Relaxed structures: Cmcm YGe3(010) on Pnma Cr3C(010)

6 cells of YGe3(010) on 4 of Cr3C(010), with [20-1] along [001]; the film is strained by +3.0% and −3.4% in the plane and +0.2% along its normal. The learned potential PET-MAD placed the film on the substrate, for up to three pairs of terminations. DFT then relaxed up to 6 Å on each side of the interface, with the rest of the substrate held and the rest of the film rigid, and the same atoms of each slab alone.

The interface (32 C, 96 Cr, 72 Ge and 24 Y atoms), relaxed in r2SCAN+rVV10:
224
Lattice="-8.9398 0 0 -4.4699 -10.374 0 0 0 46.08" pbc="T T F"
C -11.365 -9.681 6.981
C -6.895 -9.681 6.981
Cr -10.528 -7.867 6.956
Cr -6.059 -7.867 6.956
C -8.753 -7.087 6.98
C -4.283 -7.087 6.98
Cr -9.589 -5.274 6.952
Cr -5.119 -5.274 6.952
C -6.895 -4.495 6.981
C -2.425 -4.495 6.981
Cr -6.059 -2.679 6.956
Cr -1.589 -2.679 6.956
C -8.753 -1.9 6.98
C -4.283 -1.9 6.98
Cr -5.119 -0.087 6.952
Cr -0.649 -0.087 6.952
Cr -8.255 -8.719 7.97
Cr -3.785 -8.719 7.97
Cr -7.392 -6.126 7.969
Cr -2.923 -6.126 7.969
Cr -8.255 -3.531 7.97
Cr -3.785 -3.531 7.97
Cr -7.392 -0.939 7.969
Cr -2.922 -0.939 7.969
Cr -10.462 -9.465 8.848
Cr -5.992 -9.465 8.848
Cr -10.462 -4.278 8.848
Cr -5.992 -4.278 8.848
Cr -9.65 -6.869 8.851
Cr -5.18 -6.869 8.851
Cr -9.65 -1.682 8.851
Cr -5.18 -1.682 8.851
Cr -12.701 -10.216 10.049
Cr -8.232 -10.216 10.049
Cr -11.882 -7.621 10.047
Cr -7.412 -7.621 10.047
Cr -8.232 -5.029 10.049
Cr -3.762 -5.029 10.049
Cr -7.412 -2.434 10.047
Cr -2.942 -2.434 10.047
C -9.23 -8.448 10.085
C -4.761 -8.448 10.085
C -10.88 -5.853 10.087
C -6.411 -5.853 10.087
C -9.23 -3.261 10.085
C -4.761 -3.261 10.085
C -6.411 -0.666 10.087
C -1.941 -0.666 10.087
Cr -10.46 -9.47 11.354
Cr -5.991 -9.47 11.354
Cr -9.654 -6.877 11.354
Cr -5.184 -6.877 11.354
Cr -10.46 -4.283 11.354
Cr -5.991 -4.283 11.354
Cr -9.654 -1.69 11.354
Cr -5.184 -1.69 11.354
Cr -8.226 -8.684 12.08
Cr -3.756 -8.684 12.08
Cr -7.419 -6.091 12.08
Cr -2.949 -6.091 12.08
Cr -8.226 -3.497 12.08
Cr -3.756 -3.497 12.08
Cr -7.419 -0.904 12.08
Cr -2.949 -0.904 12.08
C -11.493 -9.72 13.357
C -7.023 -9.72 13.357
Cr -10.486 -7.91 13.357
Cr -6.016 -7.91 13.357
C -8.622 -7.127 13.357
C -4.152 -7.127 13.357
Cr -9.629 -5.316 13.357
Cr -5.159 -5.316 13.357
C -7.023 -4.533 13.357
C -2.553 -4.533 13.357
Cr -6.016 -2.723 13.357
Cr -1.546 -2.723 13.357
C -8.622 -1.94 13.357
C -4.152 -1.94 13.357
Cr -5.159 -0.129 13.357
Cr -0.689 -0.129 13.357
Cr -8.248 -8.693 14.591
Cr -3.75 -8.686 14.643
Cr -7.412 -6.101 14.604
Cr -2.931 -6.091 14.628
Cr -8.223 -3.499 14.635
Cr -3.772 -3.498 14.611
Cr -2.946 -0.904 14.606
Cr -7.43 -0.906 14.656
Cr -5.143 -6.853 15.335
Cr -10.517 -9.461 15.385
Cr -5.971 -9.461 15.363
Cr -9.664 -6.84 15.391
Cr -10.443 -4.257 15.381
Cr -6.007 -4.263 15.394
Cr -9.642 -1.674 15.414
Cr -5.23 -1.672 15.393
C -6.437 -5.894 16.547
Cr -8.271 -10.157 16.567
C -4.658 -8.441 16.579
Cr -7.494 -7.657 16.585
Cr -3.719 -4.968 16.641
C -4.787 -3.227 16.617
Cr -2.931 -2.36 16.596
Cr -12.81 -10.3 16.747
C -9.423 -8.388 16.698
Cr -11.772 -7.664 16.716
C -10.867 -5.819 16.651
Cr -8.212 -5.048 16.664
C -9.241 -3.237 16.652
Cr -7.419 -2.474 16.719
C -6.447 -0.636 16.659
C -1.844 -0.608 16.704
Cr -5.088 -6.828 17.731
Cr -6.097 -9.269 17.773
Cr -5.946 -4.363 17.878
Cr -10.463 -4.238 17.862
Cr -5.17 -1.658 17.875
Cr -10.624 -9.471 17.984
Cr -9.604 -6.76 17.956
Cr -0.815 -1.786 18.053
Cr -7.135 -6.529 18.548
Cr -3.624 -3.237 18.511
Cr -8.539 -8.784 18.631
Cr -3.075 -5.907 18.647
Cr -3.071 -0.633 18.552
Cr -8.265 -3.912 18.657
Cr -7.356 -1.202 18.664
Cr -3.989 -8.633 18.778
Ge -10.755 -7.741 20.023
Ge -5.795 -2.951 20.032
Ge -5.107 -0.327 20.1
Ge -6.055 -9.376 20.166
Ge -4.944 -6.635 20.215
Ge -9.934 -5.164 20.196
Ge -2.279 -1.971 20.318
Ge -12.12 -10.074 20.507
Ge -8.739 -2.312 20.466
Ge -8.072 -7.62 20.629
Ge -7.164 -5.15 20.577
Ge -3.4 -4.404 20.665
Y -7.642 -10.073 22.521
Y -3.928 -8.296 22.589
Y -6.812 -1.39 22.63
Y -5.368 -4.829 22.8
Y -1.616 -3.172 22.831
Y -9.144 -6.537 22.907
Ge -10.226 -9.172 23.639
Ge -4.232 -2.238 23.648
Ge -0.544 -0.519 23.622
Ge -6.508 -7.461 23.653
Ge -2.816 -5.753 23.671
Ge -7.95 -3.963 23.668
Ge -5.747 -9.173 25.269
Ge -10.962 -7.444 25.269
Ge -7.237 -5.715 25.269
Ge -3.512 -3.986 25.269
Ge -8.727 -2.257 25.269
Ge -5.002 -0.528 25.269
Y -12.08 -10.039 26.223
Y -8.355 -8.31 26.223
Y -4.63 -6.581 26.223
Y -9.845 -4.852 26.223
Y -6.12 -3.123 26.223
Y -2.395 -1.394 26.223
Ge -7.61 -10.041 28.54
Ge -10.219 -9.172 28.464
Ge -3.885 -8.312 28.54
Ge -6.494 -7.443 28.464
Ge -9.1 -6.583 28.54
Ge -2.769 -5.714 28.464
Ge -5.375 -4.854 28.54
Ge -7.984 -3.985 28.464
Ge -1.65 -3.125 28.54
Ge -4.259 -2.256 28.464
Ge -6.865 -1.396 28.54
Ge -0.534 -0.527 28.464
Ge -10.217 -9.176 30.932
Ge -6.492 -7.447 30.932
Ge -2.768 -5.718 30.932
Ge -7.982 -3.99 30.932
Ge -4.258 -2.26 30.932
Ge -0.533 -0.531 30.932
Ge -7.612 -10.036 31.008
Ge -3.887 -8.307 31.008
Ge -9.102 -6.578 31.008
Ge -5.377 -4.849 31.008
Ge -1.652 -3.12 31.008
Ge -6.867 -1.391 31.008
Y -5.747 -9.175 33.249
Y -10.962 -7.446 33.249
Y -7.237 -5.717 33.249
Y -3.512 -3.988 33.249
Y -8.727 -2.259 33.249
Y -5.002 -0.53 33.249
Ge -12.079 -10.039 34.201
Ge -8.354 -8.31 34.201
Ge -4.629 -6.581 34.201
Ge -9.844 -4.852 34.201
Ge -6.119 -3.123 34.201
Ge -2.394 -1.394 34.201
Ge -7.607 -10.038 35.832
Ge -3.882 -8.309 35.832
Ge -9.097 -6.58 35.832
Ge -5.372 -4.851 35.832
Ge -1.647 -3.122 35.832
Ge -6.862 -1.393 35.832
Y -10.215 -9.176 36.682
Y -6.49 -7.447 36.682
Y -2.765 -5.718 36.682
Y -7.98 -3.989 36.682
Y -4.255 -2.26 36.682
Y -0.53 -0.531 36.682
Ge -12.076 -10.046 39.143
Ge -8.351 -8.317 39.143
Ge -4.627 -6.588 39.143
Ge -9.841 -4.859 39.143
Ge -6.117 -3.13 39.143
Ge -2.392 -1.401 39.143
Ge -5.734 -9.169 39.185
Ge -10.949 -7.44 39.185
Ge -7.224 -5.711 39.185
Ge -3.5 -3.982 39.185
Ge -8.714 -2.253 39.185
Ge -4.99 -0.524 39.185

The strained slab of Cmcm YGe3(010) alone (72 Ge and 24 Y atoms), relaxed in r2SCAN+rVV10:
96
Lattice="-8.9398 0 0 -4.4699 -10.374 0 0 0 33.6" pbc="T T F"
Ge -5.931 -8.789 6.948
Ge -10.352 -5.16 6.923
Ge -11.734 -9.858 7.271
Ge -5.753 -2.915 7.526
Ge -3.787 -4.404 7.632
Ge -8.413 -8.252 7.728
Ge -4.754 -6.63 7.818
Ge -10.806 -7.494 7.909
Ge -5.128 -0.566 7.878
Ge -7.139 -6.161 8.032
Ge -8.164 -3.912 8.055
Ge -0.468 -0.375 8.402
Y -1.67 -3.152 9.879
Y -7.598 -10.004 9.987
Y -3.873 -8.295 10.086
Y -6.894 -1.374 10.11
Y -9.149 -6.546 10.187
Y -5.404 -4.81 10.193
Ge -10.219 -9.169 10.987
Ge -6.504 -7.444 10.973
Ge -2.795 -5.685 10.993
Ge -8.043 -3.958 11.008
Ge -4.227 -2.211 10.96
Ge -0.584 -0.522 11.037
Ge -5.748 -9.15 12.608
Ge -10.963 -7.421 12.608
Ge -7.238 -5.692 12.608
Ge -3.513 -3.963 12.608
Ge -8.728 -2.234 12.608
Ge -5.003 -0.505 12.608
Y -12.08 -10.015 13.563
Y -8.355 -8.287 13.563
Y -4.631 -6.558 13.563
Y -9.845 -4.829 13.563
Y -6.12 -3.099 13.563
Y -2.396 -1.371 13.563
Ge -10.219 -9.148 15.804
Ge -6.494 -7.419 15.804
Ge -2.769 -5.69 15.804
Ge -7.984 -3.961 15.804
Ge -4.259 -2.232 15.804
Ge -0.534 -0.503 15.804
Ge -7.611 -10.018 15.88
Ge -3.886 -8.289 15.88
Ge -9.101 -6.56 15.88
Ge -5.376 -4.831 15.88
Ge -1.651 -3.102 15.88
Ge -6.866 -1.373 15.88
Ge -7.612 -10.012 18.348
Ge -10.218 -9.153 18.272
Ge -3.887 -8.283 18.348
Ge -6.493 -7.424 18.272
Ge -9.102 -6.554 18.348
Ge -2.768 -5.695 18.272
Ge -5.377 -4.825 18.348
Ge -7.983 -3.966 18.272
Ge -1.652 -3.096 18.348
Ge -4.258 -2.237 18.272
Ge -6.867 -1.367 18.348
Ge -0.533 -0.508 18.272
Y -5.747 -9.152 20.589
Y -10.962 -7.423 20.589
Y -7.237 -5.694 20.589
Y -3.512 -3.965 20.589
Y -8.727 -2.236 20.589
Y -5.002 -0.507 20.589
Ge -12.08 -10.015 21.541
Ge -8.355 -8.287 21.541
Ge -4.63 -6.558 21.541
Ge -9.845 -4.829 21.541
Ge -6.12 -3.099 21.541
Ge -2.395 -1.371 21.541
Ge -7.607 -10.015 23.172
Ge -3.883 -8.286 23.172
Ge -9.098 -6.557 23.172
Ge -5.373 -4.828 23.172
Ge -1.648 -3.099 23.172
Ge -6.863 -1.37 23.172
Y -10.216 -9.153 24.022
Y -6.491 -7.424 24.022
Y -2.766 -5.695 24.022
Y -7.981 -3.966 24.022
Y -4.256 -2.237 24.022
Y -0.531 -0.508 24.022
Ge -12.077 -10.022 26.483
Ge -5.735 -9.146 26.525
Ge -8.352 -8.293 26.483
Ge -10.95 -7.417 26.525
Ge -4.627 -6.564 26.483
Ge -7.225 -5.688 26.525
Ge -9.842 -4.835 26.483
Ge -3.5 -3.958 26.525
Ge -6.117 -3.106 26.483
Ge -8.715 -2.229 26.525
Ge -2.392 -1.377 26.483
Ge -4.99 -0.5 26.525

The interface (32 C, 96 Cr, 72 Ge and 24 Y atoms), relaxed in r2SCAN+rVV10:
224
Lattice="-8.9398 0 0 -4.4699 -10.374 0 0 0 44.8" pbc="T T F"
C -11.365 -9.681 6.538
C -6.895 -9.681 6.538
Cr -10.528 -7.867 6.513
Cr -6.059 -7.867 6.513
C -8.753 -7.087 6.537
C -4.283 -7.087 6.537
Cr -9.589 -5.274 6.509
Cr -5.119 -5.274 6.509
C -6.895 -4.495 6.538
C -2.425 -4.495 6.538
Cr -6.059 -2.679 6.513
Cr -1.589 -2.679 6.513
C -8.753 -1.9 6.537
C -4.283 -1.9 6.537
Cr -5.119 -0.087 6.509
Cr -0.649 -0.087 6.509
Cr -8.255 -8.719 7.527
Cr -3.785 -8.719 7.527
Cr -7.392 -6.126 7.526
Cr -2.923 -6.126 7.526
Cr -8.255 -3.531 7.527
Cr -3.785 -3.531 7.527
Cr -7.392 -0.939 7.526
Cr -2.922 -0.939 7.526
Cr -10.462 -9.465 8.405
Cr -5.992 -9.465 8.405
Cr -9.65 -6.869 8.408
Cr -5.18 -6.869 8.408
Cr -10.462 -4.278 8.405
Cr -5.992 -4.278 8.405
Cr -9.65 -1.682 8.408
Cr -5.18 -1.682 8.408
Cr -12.701 -10.216 9.606
Cr -8.232 -10.216 9.606
C -9.23 -8.448 9.642
C -4.761 -8.448 9.642
Cr -11.882 -7.621 9.604
Cr -7.412 -7.621 9.604
C -10.88 -5.853 9.644
C -6.411 -5.853 9.644
Cr -8.232 -5.029 9.606
Cr -3.762 -5.029 9.606
C -9.23 -3.261 9.642
C -4.761 -3.261 9.642
Cr -7.412 -2.434 9.604
Cr -2.942 -2.434 9.604
C -6.411 -0.666 9.644
C -1.941 -0.666 9.644
Cr -10.46 -9.47 10.911
Cr -5.991 -9.47 10.911
Cr -9.654 -6.877 10.911
Cr -5.184 -6.877 10.911
Cr -10.46 -4.283 10.911
Cr -5.991 -4.283 10.911
Cr -9.654 -1.69 10.911
Cr -5.184 -1.69 10.911
Cr -8.226 -8.684 11.637
Cr -3.756 -8.684 11.637
Cr -7.419 -6.091 11.637
Cr -2.949 -6.091 11.637
Cr -8.226 -3.497 11.637
Cr -3.756 -3.497 11.637
Cr -7.419 -0.904 11.637
Cr -2.949 -0.904 11.637
C -11.493 -9.72 12.914
C -7.023 -9.72 12.914
Cr -10.486 -7.91 12.914
Cr -6.016 -7.91 12.914
C -8.622 -7.127 12.914
C -4.152 -7.127 12.914
Cr -9.629 -5.316 12.914
Cr -5.159 -5.316 12.914
C -7.023 -4.533 12.914
C -2.553 -4.533 12.914
Cr -6.016 -2.723 12.914
Cr -1.546 -2.723 12.914
C -8.622 -1.94 12.914
C -4.152 -1.94 12.914
Cr -5.159 -0.129 12.914
Cr -0.689 -0.129 12.914
Cr -3.777 -3.506 14.144
Cr -8.221 -8.683 14.198
Cr -3.774 -8.685 14.17
Cr -7.425 -6.101 14.211
Cr -2.947 -6.092 14.167
Cr -8.226 -3.499 14.197
Cr -7.402 -0.898 14.19
Cr -2.944 -0.911 14.168
Cr -10.43 -9.436 14.929
Cr -10.456 -4.272 14.924
Cr -6.053 -4.267 14.934
Cr -9.617 -1.664 14.901
Cr -5.194 -1.652 14.944
Cr -6.005 -9.459 14.963
Cr -9.645 -6.859 14.971
Cr -5.227 -6.869 14.951
Cr -3.839 -4.975 16.097
C -9.124 -3.268 16.127
C -1.985 -0.709 16.118
Cr -8.226 -10.251 16.242
Cr -12.646 -10.151 16.199
C -9.219 -8.418 16.216
C -4.785 -8.421 16.193
Cr -11.878 -7.576 16.158
C -10.842 -5.809 16.227
C -6.451 -5.83 16.212
Cr -3.05 -2.47 16.152
C -6.379 -0.629 16.214
Cr -7.397 -7.672 16.283
Cr -8.333 -5.116 16.287
C -4.959 -3.182 16.253
Cr -7.297 -2.466 16.277
Cr -10.593 -4.093 17.302
Cr -9.574 -1.655 17.263
Cr -10.463 -9.416 17.387
Cr -5.181 -6.845 17.443
Cr -5.909 -9.583 17.452
Cr -6.151 -4.273 17.493
Cr -9.786 -6.956 17.59
Cr -5.173 -1.59 17.569
Cr -3.05 -5.838 18.091
Cr -8.255 -9.012 18.239
Cr -3.663 -8.408 18.159
Cr -4.078 -3.615 18.185
Cr -2.638 -1.335 18.151
Cr -7.341 -6.275 18.268
Cr -8.507 -3.505 18.285
Cr -7.568 -0.726 18.269
Ge -5.951 -8.055 19.522
Ge -9.911 -10.32 19.639
Ge -5.102 -5.423 19.583
Ge -6.493 -2.588 19.554
Ge -10.64 -4.302 19.69
Ge -9.376 -1.587 19.74
Ge -8.76 -7.403 19.948
Ge -11.267 -7.155 19.901
Ge -7.126 -10.298 20.045
Ge -7.805 -4.852 20.105
Ge -3.745 -2.387 20.149
Ge -12.424 -9.685 20.166
Ge -5.018 -5.611 22.137
Ge -10.01 -10.179 22.192
Ge -6.097 -8.19 22.153
Ge -10.419 -4.089 22.22
Ge -6.62 -2.244 22.171
Ge -9.443 -1.619 22.24
Ge -11.615 -6.747 22.308
Ge -8.699 -7.511 22.396
Ge -4.163 -3.16 22.419
Ge -12.568 -9.199 22.515
Ge -7.876 -4.936 22.458
Ge -2.814 -0.291 22.452
Y -5.402 -10.035 24.609
Y -10.616 -8.306 24.609
Y -6.892 -6.577 24.609
Y -3.167 -4.848 24.609
Y -8.382 -3.119 24.609
Y -4.657 -1.39 24.609
Ge -8.009 -9.17 25.561
Ge -4.284 -7.441 25.561
Ge -9.499 -5.712 25.561
Ge -5.774 -3.983 25.561
Ge -2.049 -2.254 25.561
Ge -7.264 -0.525 25.561
Ge -12.479 -9.168 27.177
Ge -8.754 -7.439 27.177
Ge -5.029 -5.71 27.177
Ge -10.244 -3.981 27.177
Ge -6.519 -2.252 27.177
Ge -2.794 -0.523 27.177
Y -9.872 -10.034 28.131
Y -6.147 -8.305 28.131
Y -11.362 -6.576 28.131
Y -7.637 -4.847 28.131
Y -3.912 -3.118 28.131
Y -9.127 -1.389 28.131
Ge -5.402 -10.037 30.448
Ge -8.011 -9.167 30.372
Ge -10.617 -8.308 30.448
Ge -4.286 -7.438 30.372
Ge -6.892 -6.579 30.448
Ge -9.501 -5.709 30.372
Ge -3.167 -4.85 30.448
Ge -5.776 -3.98 30.372
Ge -8.382 -3.121 30.448
Ge -2.051 -2.251 30.372
Ge -4.657 -1.392 30.448
Ge -7.266 -0.522 30.372
Ge -8.01 -9.172 32.84
Ge -4.285 -7.443 32.84
Ge -9.5 -5.714 32.84
Ge -5.775 -3.985 32.84
Ge -2.05 -2.256 32.84
Ge -7.265 -0.527 32.84
Ge -5.404 -10.031 32.916
Ge -10.619 -8.302 32.916
Ge -6.894 -6.573 32.916
Ge -3.169 -4.844 32.916
Ge -8.384 -3.115 32.916
Ge -4.659 -1.386 32.916
Y -12.478 -9.17 35.12
Y -8.753 -7.441 35.12
Y -5.028 -5.712 35.12
Y -10.243 -3.983 35.12
Y -6.518 -2.254 35.12
Y -2.793 -0.525 35.12
Ge -9.87 -10.033 36.119
Ge -6.145 -8.304 36.119
Ge -11.359 -6.575 36.119
Ge -7.634 -4.846 36.119
Ge -3.91 -3.117 36.119
Ge -9.124 -1.388 36.119
Ge -5.399 -10.033 37.847
Ge -10.614 -8.304 37.847
Ge -6.889 -6.575 37.847
Ge -3.164 -4.846 37.847
Ge -8.379 -3.117 37.847
Ge -4.654 -1.388 37.847
Y -8.006 -9.167 38.324
Y -4.281 -7.438 38.324
Y -9.496 -5.709 38.324
Y -5.771 -3.98 38.324
Y -2.046 -2.251 38.324
Y -7.261 -0.522 38.324

The strained slab of Cmcm YGe3(010) alone (72 Ge and 24 Y atoms), relaxed in r2SCAN+rVV10:
96
Lattice="-8.9398 0 0 -4.4699 -10.374 0 0 0 32" pbc="T T F"
Ge -9.819 -10.019 6.735
Ge -6.094 -8.289 6.734
Ge -11.307 -6.561 6.733
Ge -7.585 -4.832 6.734
Ge -3.861 -3.105 6.733
Ge -9.074 -1.374 6.734
Ge -12.428 -9.161 6.807
Ge -8.702 -7.43 6.809
Ge -4.977 -5.701 6.808
Ge -10.192 -3.972 6.808
Ge -6.467 -2.242 6.807
Ge -2.743 -0.514 6.807
Ge -9.815 -10.02 9.195
Ge -6.09 -8.291 9.194
Ge -11.304 -6.561 9.193
Ge -7.58 -4.833 9.194
Ge -3.856 -3.105 9.193
Ge -9.069 -1.375 9.194
Ge -12.424 -9.157 9.309
Ge -8.699 -7.428 9.31
Ge -4.974 -5.698 9.31
Ge -10.189 -3.969 9.31
Ge -6.464 -2.24 9.31
Ge -2.739 -0.511 9.308
Y -5.344 -10.024 11.55
Y -10.559 -8.295 11.55
Y -6.834 -6.566 11.55
Y -3.109 -4.837 11.55
Y -8.324 -3.108 11.55
Y -4.599 -1.379 11.55
Ge -7.952 -9.159 12.502
Ge -4.226 -7.43 12.502
Ge -9.441 -5.701 12.502
Ge -5.716 -3.972 12.502
Ge -1.992 -2.243 12.502
Ge -7.206 -0.514 12.502
Ge -12.422 -9.157 14.117
Ge -8.697 -7.428 14.117
Ge -4.972 -5.699 14.117
Ge -10.187 -3.97 14.117
Ge -6.462 -2.241 14.117
Ge -2.737 -0.512 14.117
Y -9.815 -10.023 15.072
Y -6.09 -8.294 15.072
Y -11.305 -6.565 15.072
Y -7.58 -4.836 15.072
Y -3.855 -3.107 15.072
Y -9.07 -1.378 15.072
Ge -7.953 -9.156 17.313
Ge -4.228 -7.427 17.313
Ge -9.443 -5.698 17.313
Ge -5.718 -3.969 17.313
Ge -1.993 -2.24 17.313
Ge -7.208 -0.511 17.313
Ge -5.345 -10.026 17.389
Ge -10.56 -8.297 17.389
Ge -6.835 -6.568 17.389
Ge -3.11 -4.839 17.389
Ge -8.325 -3.11 17.389
Ge -4.6 -1.381 17.389
Ge -7.952 -9.161 19.781
Ge -4.227 -7.432 19.781
Ge -9.442 -5.703 19.781
Ge -5.717 -3.974 19.781
Ge -1.992 -2.245 19.781
Ge -7.207 -0.516 19.781
Ge -5.346 -10.02 19.857
Ge -10.561 -8.291 19.857
Ge -6.836 -6.562 19.857
Ge -3.111 -4.833 19.857
Ge -8.326 -3.104 19.857
Ge -4.601 -1.375 19.857
Y -12.42 -9.159 22.061
Y -8.695 -7.43 22.061
Y -4.97 -5.701 22.061
Y -10.185 -3.972 22.061
Y -6.46 -2.243 22.061
Y -2.735 -0.514 22.061
Ge -9.812 -10.022 23.06
Ge -6.087 -8.293 23.06
Ge -11.302 -6.564 23.06
Ge -7.577 -4.835 23.06
Ge -3.852 -3.106 23.06
Ge -9.067 -1.377 23.06
Ge -5.341 -10.022 24.788
Ge -10.556 -8.293 24.788
Ge -6.831 -6.564 24.788
Ge -3.106 -4.835 24.788
Ge -8.321 -3.106 24.788
Ge -4.596 -1.377 24.788
Y -7.948 -9.156 25.265
Y -4.223 -7.427 25.265
Y -9.438 -5.698 25.265
Y -5.713 -3.969 25.265
Y -1.988 -2.24 25.265
Y -7.203 -0.511 25.265
